Relaxed structures: YMn4Si2

Films of YMn4Si2 were cut with (100) or (110) faces. Each has the bulk's composition, and bare surfaces. Indices refer to the conventional cell of the ordered crystal (Cmmm). The in-plane lattice was held at the bulk's, and all atoms relaxed.

The (100) surface of YMn4Si2 (Cmmm), 9.6 Å film, relaxed in r2SCAN:
35
Lattice="12.9096 0 0 0 3.8396 0 0 0 20.6669" pbc="T T F"
Si 1.257 1.92 6.342
Si 11.653 1.92 6.342
Y 6.455 0 6.518
Mn 3.718 1.92 6.533
Mn 9.191 1.92 6.533
Mn 2.633 0 6.665
Mn 10.277 0 6.665
Y 0 0 8.332
Mn 3.887 0 8.44
Mn 9.022 0 8.44
Mn 2.567 1.92 8.428
Si 5.23 1.92 8.371
Si 7.68 1.92 8.371
Mn 10.343 1.92 8.428
Mn 2.584 0 10.333
Y 6.455 0 10.333
Mn 10.326 0 10.333
Si 1.201 1.92 10.333
Mn 3.878 1.92 10.333
Mn 9.031 1.92 10.333
Si 11.708 1.92 10.333
Mn 3.887 0 12.227
Mn 9.022 0 12.227
Mn 2.567 1.92 12.239
Mn 10.343 1.92 12.239
Y 0 0 12.334
Si 5.23 1.92 12.296
Si 7.68 1.92 12.296
Mn 2.633 0 14.002
Mn 10.277 0 14.002
Y 6.455 0 14.149
Mn 3.718 1.92 14.134
Mn 9.191 1.92 14.134
Si 1.257 1.92 14.325
Si 11.653 1.92 14.325

The (100) surface of YMn4Si2 (Cmmm), 9.6 Å film, relaxed in PBEsol:
35
Lattice="12.9062 0 0 0 3.8125 0 0 0 20.6669" pbc="T T F"
Si 1.253 1.906 6.376
Si 11.653 1.906 6.376
Y 6.453 0 6.559
Mn 3.716 1.906 6.556
Mn 9.19 1.906 6.556
Mn 2.625 0 6.704
Mn 10.281 0 6.704
Y 0 0 8.346
Si 5.238 1.906 8.384
Si 7.669 1.906 8.384
Mn 3.897 0 8.459
Mn 9.01 0 8.459
Mn 2.561 1.906 8.453
Mn 10.345 1.906 8.453
Mn 2.57 0 10.333
Y 6.453 0 10.333
Mn 10.336 0 10.333
Si 1.19 1.906 10.333
Mn 3.893 1.906 10.333
Mn 9.013 1.906 10.333
Si 11.716 1.906 10.333
Mn 3.897 0 12.208
Mn 9.01 0 12.208
Mn 2.561 1.906 12.214
Mn 10.345 1.906 12.214
Y 0 0 12.321
Si 5.238 1.906 12.283
Si 7.669 1.906 12.283
Mn 2.625 0 13.963
Mn 10.281 0 13.963
Y 6.453 0 14.108
Mn 3.716 1.906 14.111
Mn 9.19 1.906 14.111
Si 1.253 1.906 14.291
Si 11.653 1.906 14.291

The (110) surface of YMn4Si2 (Cmmm), 14.7 Å film, relaxed in r2SCAN:
28
Lattice="3.8396 0 0 0 6.7375 0 0 0 27.0043" pbc="T T F"
Si 1.92 6.023 6.376
Mn 0 4.848 7.04
Mn 1.92 3.761 7.233
Y 0 1.022 7.874
Mn 1.92 5.342 8.729
Mn 0 4.093 9.102
Si 1.92 2.774 9.418
Si 1.92 0.458 10.145
Mn 0 5.87 10.548
Mn 1.92 4.648 10.896
Y 0 2.175 11.644
Mn 1.92 6.426 12.395
Mn 0 5.228 12.748
Si 1.92 3.911 13.146
Si 1.92 1.551 13.858
Mn 0 0.234 14.256
Mn 1.92 5.773 14.61
Y 0 3.287 15.361
Mn 1.92 0.814 16.108
Mn 0 6.33 16.456
Si 1.92 5.004 16.859
Si 1.92 2.688 17.587
Mn 0 1.369 17.902
Mn 1.92 0.12 18.275
Y 0 4.439 19.13
Mn 1.92 1.701 19.771
Mn 0 0.613 19.964
Si 1.92 6.176 20.628

The (110) surface of YMn4Si2 (Cmmm), 14.7 Å film, relaxed in PBEsol:
28
Lattice="3.8125 0 0 0 6.7318 0 0 0 27.0043" pbc="T T F"
Si 1.906 6.06 6.428
Mn 0 4.88 7.096
Mn 1.906 3.782 7.266
Y 0 1.04 7.93
Mn 1.906 5.372 8.767
Mn 0 4.102 9.138
Si 1.906 2.783 9.445
Si 1.906 0.485 10.172
Mn 0 5.888 10.566
Mn 1.906 4.647 10.916
Y 0 2.183 11.658
Mn 1.906 6.431 12.4
Mn 0 5.222 12.754
Si 1.906 3.9 13.151
Si 1.906 1.557 13.854
Mn 0 0.235 14.251
Mn 1.906 5.758 14.604
Y 0 3.274 15.347
Mn 1.906 0.81 16.088
Mn 0 6.301 16.439
Si 1.906 4.972 16.833
Si 1.906 2.674 17.559
Mn 0 1.355 17.866
Mn 1.906 0.085 18.237
Y 0 4.417 19.075
Mn 1.906 1.676 19.738
Mn 0 0.577 19.908
Si 1.906 6.128 20.576
